Relaxed structures from a DFT study of Ru (P63/mmc); in tension along [2-1-10]

They can include metastable forms, forms that only their symmetry keeps from distorting, and reference structures, such as a clean host or a free molecule. Many lattices were held, and may come from another functional.

The crystal (Ru), relaxed in r2SCAN with its tensile strain held at 1% and its other strains free:
{"group": "Cmcm", "cell": {"a": 2.731, "b": 4.671, "c": 4.252}, "sites": [["Ru", "4c", 0, 0.1672, 0.75]]}

The crystal (Ru), relaxed in r2SCAN with its tensile strain held at 2.5% and its other strains free:
{"group": "Cmcm", "cell": {"a": 2.772, "b": 4.653, "c": 4.239}, "sites": [["Ru", "4c", 0, 0.1679, 0.75]]}

The crystal (Ru), relaxed in r2SCAN with its tensile strain held at 5% and its other strains free:
{"group": "Cmcm", "cell": {"a": 2.839, "b": 4.624, "c": 4.218}, "sites": [["Ru", "4c", 0, 0.1689, 0.75]]}

The crystal (Ru), relaxed in r2SCAN with its tensile strain held at 7.5% and its other strains free:
{"group": "Cmcm", "cell": {"a": 2.907, "b": 4.592, "c": 4.194}, "sites": [["Ru", "4c", 0, 0.1702, 0.75]]}

The crystal (Ru), relaxed in r2SCAN with its tensile strain held at 10% and its other strains free:
{"group": "Cmcm", "cell": {"a": 2.975, "b": 4.56, "c": 4.17}, "sites": [["Ru", "4c", 0, 0.1717, 0.75]]}

The crystal (Ru), relaxed in r2SCAN with its tensile strain held at 15% and its other strains free:
{"group": "Cmcm", "cell": {"a": 3.11, "b": 4.481, "c": 4.101}, "sites": [["Ru", "4c", 0, 0.1758, 0.75]]}

The crystal (Ru), relaxed in r2SCAN with its tensile strain held at 13.75% and its other strains free:
{"group": "Cmcm", "cell": {"a": 3.076, "b": 4.504, "c": 4.121}, "sites": [["Ru", "4c", 0, 0.1744, 0.25]]}

The crystal (Ru), relaxed in r2SCAN with its tensile strain held at 12.5% and its other strains free:
{"group": "Cmcm", "cell": {"a": 3.042, "b": 4.523, "c": 4.137}, "sites": [["Ru", "4c", 0, 0.1734, 0.75]]}

The crystal (Ru), relaxed in PBEsol with its tensile strain held at 1% and its other strains free:
{"group": "Cmcm", "cell": {"a": 2.719, "b": 4.65, "c": 4.238}, "sites": [["Ru", "4c", 0, 0.1672, 0.75]]}

The crystal (Ru), relaxed in PBEsol with its tensile strain held at 2.5% and its other strains free:
{"group": "Cmcm", "cell": {"a": 2.759, "b": 4.632, "c": 4.225}, "sites": [["Ru", "4c", 0, 0.1679, 0.75]]}

The crystal (Ru), relaxed in PBEsol with its tensile strain held at 5% and its other strains free:
{"group": "Cmcm", "cell": {"a": 2.826, "b": 4.603, "c": 4.204}, "sites": [["Ru", "4c", 0, 0.169, 0.75]]}

The crystal (Ru), relaxed in PBEsol with its tensile strain held at 7.5% and its other strains free:
{"group": "Cmcm", "cell": {"a": 2.894, "b": 4.571, "c": 4.181}, "sites": [["Ru", "4c", 0, 0.1704, 0.75]]}

The crystal (Ru), relaxed in PBEsol with its tensile strain held at 10% and its other strains free:
{"group": "Cmcm", "cell": {"a": 2.961, "b": 4.538, "c": 4.157}, "sites": [["Ru", "4c", 0, 0.1719, 0.75]]}

The crystal (Ru), relaxed in PBEsol with its tensile strain held at 15% and its other strains free:
{"group": "Cmcm", "cell": {"a": 3.096, "b": 4.458, "c": 4.09}, "sites": [["Ru", "4c", 0, 0.1762, 0.75]]}

The crystal (Ru), relaxed in PBEsol with its tensile strain held at 13.75% and its other strains free:
{"group": "Cmcm", "cell": {"a": 3.062, "b": 4.482, "c": 4.109}, "sites": [["Ru", "4c", 0, 0.1747, 0.75]]}

The crystal (Ru), relaxed in PBEsol with its tensile strain held at 12.5% and its other strains free:
{"group": "Cmcm", "cell": {"a": 3.028, "b": 4.501, "c": 4.125}, "sites": [["Ru", "4c", 0, 0.1737, 0.75]]}

The crystal (Ru), relaxed in RPBE with its tensile strain held at 1% and its other strains free:
{"group": "Cmcm", "cell": {"a": 2.762, "b": 4.725, "c": 4.302}, "sites": [["Ru", "4c", 0, 0.1671, 0.75]]}

The crystal (Ru), relaxed in RPBE with its tensile strain held at 2.5% and its other strains free:
{"group": "Cmcm", "cell": {"a": 2.803, "b": 4.707, "c": 4.289}, "sites": [["Ru", "4c", 0, 0.1678, 0.75]]}

The crystal (Ru), relaxed in RPBE with its tensile strain held at 5% and its other strains free:
{"group": "Cmcm", "cell": {"a": 2.872, "b": 4.678, "c": 4.269}, "sites": [["Ru", "4c", 0, 0.1688, 0.75]]}

The crystal (Ru), relaxed in RPBE with its tensile strain held at 7.5% and its other strains free:
{"group": "Cmcm", "cell": {"a": 2.94, "b": 4.646, "c": 4.246}, "sites": [["Ru", "4c", 0, 0.1701, 0.75]]}

The crystal (Ru), relaxed in RPBE with its tensile strain held at 10% and its other strains free:
{"group": "Cmcm", "cell": {"a": 3.008, "b": 4.614, "c": 4.221}, "sites": [["Ru", "4c", 0, 0.1715, 0.75]]}

The crystal (Ru), relaxed in RPBE with its tensile strain held at 15% and its other strains free:
{"group": "Cmcm", "cell": {"a": 3.145, "b": 4.533, "c": 4.153}, "sites": [["Ru", "4c", 0, 0.1756, 0.75]]}

The crystal (Ru), relaxed in RPBE with its tensile strain held at 13.75% and its other strains free:
{"group": "Cmcm", "cell": {"a": 3.111, "b": 4.557, "c": 4.173}, "sites": [["Ru", "4c", 0, 0.1742, 0.75]]}

The crystal (Ru), relaxed in RPBE with its tensile strain held at 12.5% and its other strains free:
{"group": "Cmcm", "cell": {"a": 3.077, "b": 4.577, "c": 4.189}, "sites": [["Ru", "4c", 0, 0.1732, 0.75]]}
